Relaxed structures: Fm-3m Au(110) on Fm-3m Fe3Al(110)

6 cells of Au(110) on 3 of Fe3Al(110), with [1-11] along [1-1-2]; the film is strained by −1.0% and −1.0% in the plane and +1.7% along its normal. The learned potential PET-MAD placed the film on the substrate, for up to three pairs of terminations. DFT then relaxed up to 6 Å on each side of the interface, with the rest of the substrate held and the rest of the film rigid, and the same atoms of each slab alone.

The interface (Al18Au48Fe54), relaxed in r2SCAN+rVV10:
120
Lattice="4.0691 5.7546 0 -8.1382 5.7546 0 0 0 35.84" pbc="T T F"
Fe 0 1.439 6.629
Fe -2.035 2.877 6.629
Fe 2.035 2.877 6.629
Fe -4.069 4.316 6.629
Fe 0 4.316 6.629
Al -6.104 5.755 6.629
Al -2.035 5.755 6.629
Al 2.035 5.755 6.629
Fe -4.069 7.193 6.629
Fe 0 7.193 6.629
Fe -2.035 8.632 6.629
Fe -4.069 10.07 6.629
Fe 0 0 8.664
Fe -2.035 1.439 8.664
Al -4.069 2.877 8.664
Al 0 2.877 8.664
Fe -6.104 4.316 8.664
Fe -2.035 4.316 8.664
Fe 2.035 4.316 8.664
Fe -4.069 5.755 8.664
Fe 0 5.755 8.664
Fe -6.104 7.193 8.664
Fe -2.035 7.193 8.664
Al -4.069 8.632 8.664
Fe 0 1.439 10.698
Fe -2.035 2.877 10.698
Fe 2.035 2.877 10.698
Fe -4.069 4.316 10.698
Fe 0 4.316 10.698
Al -6.104 5.755 10.698
Al -2.035 5.755 10.698
Al 2.035 5.755 10.698
Fe -4.069 7.193 10.698
Fe 0 7.193 10.698
Fe -2.035 8.632 10.698
Fe -4.069 10.07 10.698
Fe -0.011 0.009 12.738
Fe -2.041 1.467 12.746
Fe -6.11 4.333 12.746
Fe 2.041 4.288 12.746
Fe 0.011 5.746 12.738
Fe -4.069 5.755 12.734
Fe -2.028 7.176 12.746
Al -4.058 8.629 12.74
Al -0.011 8.635 12.74
Al 0 2.877 12.751
Fe -2.036 4.305 12.755
Fe -6.102 7.204 12.755
Fe -4.083 4.316 14.746
Al 2.035 5.755 14.742
Fe -4.055 7.193 14.746
Fe -2.034 8.632 14.75
Fe -0.005 1.46 14.778
Fe -2.043 2.88 14.843
Fe 0.005 4.295 14.779
Al -2.038 5.721 14.816
Al -6.1 5.788 14.816
Fe -0.014 7.185 14.763
Fe -6.095 8.629 14.842
Fe -4.056 10.079 14.762
Fe -0.059 5.733 16.661
Fe -8.08 5.776 16.66
Fe -4.071 5.755 16.667
Al -4.005 2.918 16.766
Al -0.002 2.877 16.815
Fe -2.018 7.294 16.841
Al -4.134 8.591 16.766
Fe -2.052 9.969 16.842
Fe 2.047 4.495 16.892
Fe 2.021 7.011 16.895
Fe -2.039 4.366 17.022
Fe -6.101 7.146 17.021
Au -0.038 7.208 18.823
Au -4.039 10.058 18.823
Au -1.416 2.589 18.965
Au 1.407 3.17 18.965
Au -5.448 5.43 18.962
Au -2.699 6.084 18.962
Au 2.03 5.756 20.14
Au -2.039 8.634 20.279
Au 0.606 0.934 20.408
Au -3.465 3.836 20.428
Au -0.616 4.824 20.409
Au -4.682 7.678 20.429
Au -1.376 2.397 21.841
Au 1.364 3.361 21.842
Au 0.011 7.189 21.818
Au -4.091 10.079 21.819
Au -5.455 5.281 21.863
Au -2.694 6.231 21.864
Au 0.661 0.96 23.32
Au -3.401 3.831 23.324
Au -0.674 4.798 23.32
Au 2.028 5.756 23.268
Au -4.75 7.682 23.325
Au -2.041 8.634 23.286
Au -1.363 2.4 24.78
Au 1.35 3.359 24.78
Au -5.432 5.277 24.78
Au -2.719 6.236 24.78
Au -0.006 7.195 24.78
Au -4.076 10.072 24.78
Au 0.675 0.961 26.226
Au -3.395 3.838 26.226
Au -0.682 4.797 26.226
Au 2.031 5.756 26.226
Au -4.751 7.675 26.226
Au -2.038 8.634 26.226
Au -1.36 2.397 27.81
Au 1.352 3.356 27.81
Au -5.429 5.274 27.81
Au -2.717 6.233 27.81
Au -0.004 7.192 27.81
Au -4.073 10.07 27.81
Au 0.674 0.958 29.116
Au -3.395 3.835 29.116
Au -0.682 4.795 29.116
Au 2.03 5.754 29.116
Au -4.751 7.672 29.116
Au -2.039 8.631 29.116

The strained slab of Fm-3m Au(110) alone (Au48), relaxed in r2SCAN+rVV10:
48
Lattice="4.0691 5.7546 0 -8.1382 5.7546 0 0 0 24" pbc="T T F"
Au -1.366 2.401 6.944
Au 1.347 3.36 6.944
Au -5.435 5.278 6.944
Au -2.723 6.237 6.944
Au -0.01 7.196 6.944
Au -4.079 10.073 6.944
Au 0.668 0.962 8.253
Au -3.401 3.839 8.253
Au -0.688 4.798 8.253
Au 2.024 5.757 8.253
Au -4.757 7.676 8.253
Au -2.045 8.635 8.253
Au -1.368 2.4 9.825
Au 1.345 3.36 9.825
Au -5.437 5.278 9.825
Au -2.724 6.237 9.825
Au -0.011 7.196 9.825
Au -4.08 10.073 9.825
Au 0.667 0.962 11.249
Au -3.402 3.839 11.249
Au -0.69 4.798 11.249
Au 2.023 5.757 11.249
Au -4.759 7.676 11.249
Au -2.046 8.635 11.249
Au -1.368 2.4 12.753
Au 1.345 3.36 12.753
Au -5.437 5.278 12.753
Au -2.724 6.237 12.753
Au -0.012 7.196 12.753
Au -4.081 10.073 12.753
Au 0.669 0.962 14.199
Au -3.4 3.839 14.199
Au -0.687 4.798 14.199
Au 2.026 5.757 14.199
Au -4.756 7.676 14.199
Au -2.043 8.635 14.199
Au -1.365 2.398 15.784
Au 1.347 3.357 15.784
Au -5.435 5.275 15.784
Au -2.722 6.234 15.784
Au -0.009 7.193 15.784
Au -4.078 10.071 15.784
Au 0.669 0.959 17.089
Au -3.4 3.836 17.089
Au -0.687 4.795 17.089
Au 2.025 5.755 17.089
Au -4.756 7.673 17.089
Au -2.044 8.632 17.089
